Relaxed structures: P21/c La2Si2O7(100) on P63/m LaBr3(11-20)

1 cell of La2Si2O7(100) on 2 of LaBr3(11-20), with [010] along [0001]; the film is strained by +3.2% and −2.6% in the plane and −0.3% along its normal. The learned potential PET-MAD placed the film on the substrate, for up to three pairs of terminations. DFT then relaxed up to 6 Å on each side of the interface, with the rest of the substrate held and the rest of the film rigid, and the same atoms of each slab alone.

The interface (60 Br, 52 La, 112 O and 32 Si atoms), relaxed in r2SCAN+rVV10:
256
Lattice="9.0303 0 0 0 13.8097 0 0 0 53.76" pbc="T T F"
Br 3.391 11.429 6.64
Br 7.906 11.429 6.64
Br 1.132 0.563 7.348
Br 5.647 0.563 7.348
Br 1.131 4.007 7.611
Br 5.646 4.007 7.611
La 1.127 11.553 8.648
La 5.643 11.553 8.648
La 3.385 2.316 8.71
La 7.9 2.316 8.71
Br 3.39 9.52 9.486
Br 7.905 9.52 9.486
Br 3.386 13.232 9.923
Br 7.901 13.232 9.923
Br 3.388 4.839 10.501
Br 7.904 4.839 10.501
Br 1.131 2.053 10.794
Br 5.646 2.053 10.794
Br 1.13 7.487 11.384
Br 5.645 7.487 11.384
Br 1.128 11.137 11.777
Br 5.644 11.137 11.777
La 1.129 4.603 12.624
La 5.644 4.603 12.624
La 3.386 9.207 12.624
La 7.902 9.207 12.624
Br 3.386 2.658 13.471
Br 7.902 2.658 13.471
Br 3.386 6.309 13.885
Br 7.902 6.309 13.885
Br 3.386 11.747 14.502
Br 7.902 11.747 14.502
Br 1.129 8.967 14.732
Br 5.644 8.967 14.732
Br 1.129 0.595 15.349
Br 5.644 0.595 15.349
Br 1.129 4.247 15.763
Br 5.644 4.247 15.763
La 3.386 2.302 16.61
La 7.902 2.302 16.61
La 1.129 11.508 16.61
La 5.644 11.508 16.61
Br 3.386 9.563 17.457
Br 7.902 9.563 17.457
Br 3.386 13.214 17.872
Br 7.902 13.214 17.872
Br 3.386 4.843 18.488
Br 7.902 4.843 18.488
Br 1.129 2.062 18.718
Br 5.644 2.062 18.718
Br 1.129 7.5 19.335
Br 5.644 7.5 19.335
Br 1.129 11.152 19.75
Br 5.644 11.152 19.75
La 1.129 4.603 20.597
La 5.644 4.603 20.597
La 3.386 9.207 20.597
La 7.902 9.207 20.597
Br 3.399 2.642 21.407
Br 7.909 2.616 21.351
Br 3.372 6.309 21.829
Br 7.92 6.271 21.825
Br 3.489 11.528 22.591
Br 7.789 11.588 22.602
Br 1.082 8.864 22.703
Br 5.689 8.813 22.821
Br 1.207 0.449 23.116
Br 5.633 0.513 23.272
Br 1.161 4.257 23.705
Br 5.645 4.317 23.675
La 8.013 2.094 24.325
La 1.088 11.36 24.435
La 3.442 2.226 24.459
La 5.639 11.034 25.181
Br 3.136 9.372 25.657
Br 3.288 13.142 25.715
Br 7.962 13.135 25.866
Br 8.194 9.605 25.982
Br 5.932 2.422 26.332
Br 1.145 2.231 26.454
O 5.413 11.245 27.46
La 4.037 6.811 27.78
O 3.656 4.488 27.911
La 5.183 0.017 28.122
O 4.942 8.815 28.51
O 4.138 1.958 28.681
O 6.01 6.348 28.781
Si 4.76 10.383 28.751
O 2.055 6.734 28.896
O 3.146 13.339 28.932
Si 4.367 3.516 29.001
O 3.198 10.742 28.986
O 7.276 13.555 29.005
O 5.952 3.763 29.229
La 1.333 4.296 29.394
La 7.948 11.184 29.406
O 8.258 5.001 29.553
Si 6.677 5.159 29.667
O 8.047 8.809 29.727
O 0.959 11.954 29.705
Si 2.55 12.062 29.716
O 1.144 1.918 29.765
O 5.603 10.775 30.097
O 3.561 3.735 30.412
Si 2.211 7.09 30.489
Si 7.043 0.145 30.577
O 5.424 0.2 30.715
O 3.802 7.103 30.785
La 5.938 8.022 30.776
La 3.235 1.151 30.884
O 1.466 8.478 30.888
O 7.744 1.547 30.977
Si 0.289 1.9 31.139
Si 8.917 8.784 31.103
O 6.334 5.58 31.215
O 1.578 5.841 31.304
O 2.964 12.338 31.269
O 7.586 12.695 31.419
O 0.518 3.373 31.746
O 8.688 10.266 31.705
O 1.049 0.843 32.14
O 8.168 7.752 32.12
La 5.178 11.859 32.444
La 4.038 4.979 32.474
La 8.485 5.314 32.595
La 0.742 12.195 32.606
O 3.755 2.468 32.922
O 5.46 9.362 32.876
O 4.856 6.899 33.657
O 4.381 13.807 33.65
O 6.116 4.523 33.766
O 3.126 11.427 33.767
O 2.059 4.705 33.917
O 7.182 11.61 33.918
Si 4.534 1.549 34.018
Si 4.706 8.453 34.018
O 6.103 1.916 34.195
O 8.384 3.372 34.234
O 3.138 8.821 34.199
O 0.857 10.277 34.232
La 1.387 2.271 34.289
La 7.855 9.176 34.288
Si 6.809 3.323 34.6
Si 2.431 10.229 34.6
O 8.176 6.608 34.702
O 1.063 13.514 34.701
O 3.666 1.715 35.406
O 5.577 8.624 35.404
Si 2.294 5.008 35.506
Si 6.947 11.912 35.506
La 5.901 6.061 35.817
La 3.339 12.961 35.823
O 3.868 4.96 35.876
O 1.587 6.416 35.909
O 5.373 11.863 35.873
O 7.653 13.319 35.912
Si 0.018 6.78 36.088
Si 0.191 13.687 36.087
O 6.574 3.629 36.188
O 2.665 10.534 36.188
O 1.599 3.809 36.34
O 7.643 10.713 36.338
O 0.336 1.432 36.446
O 8.897 8.333 36.45
O 8.264 5.888 37.205
O 0.979 12.799 37.204
La 4.072 2.979 37.483
La 5.171 9.885 37.485
La 8.585 3.363 37.632
La 0.652 10.267 37.632
O 3.747 0.459 37.919
O 5.492 7.36 37.915
O 4.856 4.912 38.668
O 4.381 11.82 38.662
O 6.116 2.536 38.777
O 3.126 9.44 38.778
O 2.059 2.719 38.929
O 7.182 9.623 38.929
Si 4.706 6.466 39.029
Si 4.534 13.372 39.03
O 8.384 1.385 39.245
O 3.138 6.834 39.21
O 0.857 8.29 39.244
O 6.103 13.739 39.206
La 1.387 0.284 39.3
La 7.855 7.189 39.299
Si 6.809 1.336 39.611
Si 2.431 8.242 39.611
O 8.176 4.621 39.714
O 1.063 11.527 39.712
O 5.577 6.638 40.416
O 3.666 13.538 40.418
Si 2.294 3.022 40.517
Si 6.947 9.925 40.518
La 5.901 4.074 40.828
La 3.339 10.975 40.834
O 3.868 2.973 40.887
O 1.587 4.429 40.921
O 5.373 9.876 40.885
O 7.653 11.332 40.923
Si 0.018 4.793 41.099
Si 0.191 11.701 41.098
O 6.574 1.643 41.199
O 2.665 8.548 41.2
O 7.643 8.726 41.349
O 1.599 1.823 41.351
O 8.897 6.347 41.461
O 0.336 13.255 41.457
O 8.279 3.879 42.203
O 0.964 10.789 42.201
La 3.991 1.04 42.541
La 5.257 7.946 42.544
La 8.574 1.392 42.657
La 0.668 8.296 42.656
O 5.565 5.5 43.02
O 3.674 12.406 43.022
O 5.1 2.971 43.346
O 4.144 9.878 43.342
O 6.217 0.469 43.77
O 3.021 7.371 43.769
O 1.743 0.809 43.858
O 7.504 7.714 43.857
Si 4.818 4.42 43.999
Si 4.422 11.325 44.001
O 3.234 4.727 44.169
O 6.006 11.634 44.169
La 7.759 5.171 44.301
La 1.48 12.079 44.304
O 0.899 6.062 44.585
Si 2.525 6.104 44.649
Si 6.714 13.011 44.65
O 8.34 12.971 44.583
O 8.154 2.686 44.736
O 1.089 9.591 44.733
O 3.776 1.324 45.33
O 5.464 8.228 45.319
Si 2.187 1.168 45.394
O 5.659 4.381 45.385
Si 7.054 8.072 45.391
O 3.581 11.281 45.387
La 5.893 1.991 45.69
La 3.348 8.892 45.691
O 1.493 2.529 45.971
O 7.749 9.431 45.972
Si 8.937 2.805 46.187
O 2.803 6.468 46.219
Si 0.304 9.711 46.183
O 6.44 13.373 46.221
O 7.632 6.838 46.275
O 1.606 13.743 46.275
O 0.493 11.232 46.647
O 8.745 4.326 46.652
O 8.174 1.732 47.13
La 0.654 6.34 47.12
O 1.072 8.638 47.124
La 8.589 13.247 47.125

The strained slab of P21/c La2Si2O7(100) alone (32 La, 112 O and 32 Si atoms), relaxed in r2SCAN+rVV10:
176
Lattice="9.0303 0 0 0 13.8097 0 0 0 33.6" pbc="T T F"
O 3.641 4.573 7.219
La 4.061 6.881 7.234
O 5.614 11.477 7.218
La 5.193 13.786 7.236
O 4.246 1.995 7.727
O 5.009 8.899 7.728
O 6.116 6.414 8.074
O 3.139 13.319 8.075
Si 4.428 3.524 8.174
O 1.943 6.784 8.157
Si 4.827 10.429 8.175
O 7.313 13.688 8.156
O 6.015 3.816 8.359
O 3.24 10.722 8.36
La 1.395 4.343 8.697
La 7.861 11.248 8.697
Si 6.711 5.177 8.942
Si 2.545 12.082 8.945
O 1.153 1.962 8.968
O 8.301 5.024 8.951
O 8.104 8.868 8.967
O 0.955 11.929 8.956
O 3.657 3.656 9.628
O 5.599 10.562 9.628
Si 7.05 0.23 9.732
Si 2.206 7.135 9.733
O 5.428 0.235 9.839
O 3.828 7.139 9.841
La 5.992 8.066 10.049
La 3.265 1.161 10.052
O 7.755 1.613 10.203
O 1.502 8.518 10.204
Si 0.314 1.925 10.358
Si 8.943 8.83 10.359
O 6.289 5.532 10.485
O 2.968 12.437 10.487
O 1.681 5.865 10.595
O 7.574 12.77 10.595
O 0.588 3.384 10.996
O 8.667 10.288 10.997
O 1.064 0.852 11.344
O 8.193 7.756 11.344
La 4.063 4.946 11.71
La 5.194 11.852 11.711
La 8.488 5.308 11.825
La 0.767 12.213 11.825
O 5.49 9.358 12.149
O 3.766 2.457 12.152
O 4.865 6.895 12.896
O 4.39 13.803 12.89
O 6.125 4.519 13.005
O 3.134 11.423 13.006
O 2.068 4.701 13.157
O 7.191 11.606 13.157
Si 4.543 1.545 13.258
Si 4.715 8.449 13.257
O 6.111 1.912 13.434
O 3.147 8.817 13.438
La 1.395 2.267 13.528
O 8.392 3.368 13.473
La 7.864 9.172 13.527
O 0.866 10.273 13.472
Si 6.818 3.319 13.839
Si 2.439 10.225 13.839
O 8.185 6.604 13.942
O 1.072 13.51 13.94
O 3.674 1.711 14.646
O 5.586 8.62 14.644
Si 2.303 5.004 14.745
Si 6.956 11.908 14.745
O 3.877 4.956 15.115
La 5.91 6.057 15.056
O 1.595 6.412 15.149
O 5.382 11.859 15.113
La 3.347 12.957 15.062
O 7.662 13.315 15.151
Si 0.027 6.776 15.327
Si 0.2 13.683 15.326
O 6.582 3.625 15.427
O 2.673 10.53 15.428
O 1.608 3.805 15.579
O 7.652 10.709 15.577
O 0.344 1.428 15.685
O 8.906 8.329 15.689
O 8.273 5.884 16.444
O 0.988 12.795 16.443
La 4.081 2.975 16.723
La 5.18 9.881 16.724
La 8.594 3.359 16.872
La 0.661 10.263 16.871
O 3.755 0.455 17.158
O 5.5 7.356 17.155
O 4.865 4.908 17.907
O 4.39 11.816 17.901
O 6.125 2.532 18.016
O 3.134 9.436 18.017
O 2.068 2.715 18.168
O 7.191 9.619 18.168
Si 4.715 6.463 18.268
Si 4.543 13.368 18.269
O 3.147 6.83 18.45
O 6.111 13.735 18.445
La 1.395 0.28 18.54
O 8.392 1.381 18.485
La 7.864 7.185 18.538
O 0.866 8.286 18.483
Si 6.818 1.332 18.85
Si 2.439 8.238 18.85
O 8.185 4.617 18.953
O 1.072 11.523 18.951
O 5.586 6.633 19.655
O 3.674 13.534 19.657
Si 2.303 3.018 19.757
Si 6.956 9.921 19.757
O 3.877 2.969 20.126
La 5.91 4.07 20.068
O 5.382 9.872 20.124
La 3.347 10.971 20.073
O 1.595 4.425 20.16
O 7.662 11.328 20.162
Si 0.027 4.789 20.338
Si 0.2 11.697 20.337
O 6.582 1.639 20.439
O 2.673 8.544 20.439
O 1.608 1.819 20.59
O 7.652 8.722 20.588
O 8.906 6.343 20.7
O 0.344 13.251 20.696
O 8.288 3.875 21.442
O 0.973 10.785 21.441
La 4 1.036 21.78
La 5.266 7.942 21.783
La 8.582 1.388 21.896
La 0.677 8.292 21.895
O 5.574 5.496 22.259
O 3.683 12.402 22.262
O 5.109 2.967 22.585
O 4.153 9.874 22.581
O 6.226 0.465 23.009
O 3.03 7.367 23.008
O 1.752 0.805 23.097
O 7.513 7.71 23.096
Si 4.827 4.416 23.239
Si 4.431 11.321 23.241
O 3.243 4.723 23.408
O 6.015 11.63 23.409
La 7.768 5.168 23.541
La 1.489 12.075 23.544
O 0.908 6.058 23.824
O 8.349 12.967 23.822
Si 2.534 6.1 23.888
Si 6.723 13.007 23.889
O 8.163 2.682 23.975
O 1.098 9.586 23.972
Si 2.195 1.164 24.633
O 3.785 1.32 24.569
O 5.668 4.377 24.624
Si 7.063 8.068 24.63
O 5.473 8.224 24.558
O 3.59 11.277 24.627
La 5.902 1.987 24.929
La 3.356 8.888 24.931
O 1.502 2.525 25.21
O 7.757 9.427 25.212
Si 8.946 2.801 25.426
Si 0.313 9.707 25.422
O 2.812 6.464 25.458
O 7.64 6.834 25.514
O 6.449 13.369 25.46
O 1.614 13.739 25.514
O 8.754 4.322 25.891
O 0.502 11.229 25.886
O 8.183 1.728 26.369
La 0.663 6.337 26.359
O 1.081 8.634 26.363
La 8.598 13.243 26.364
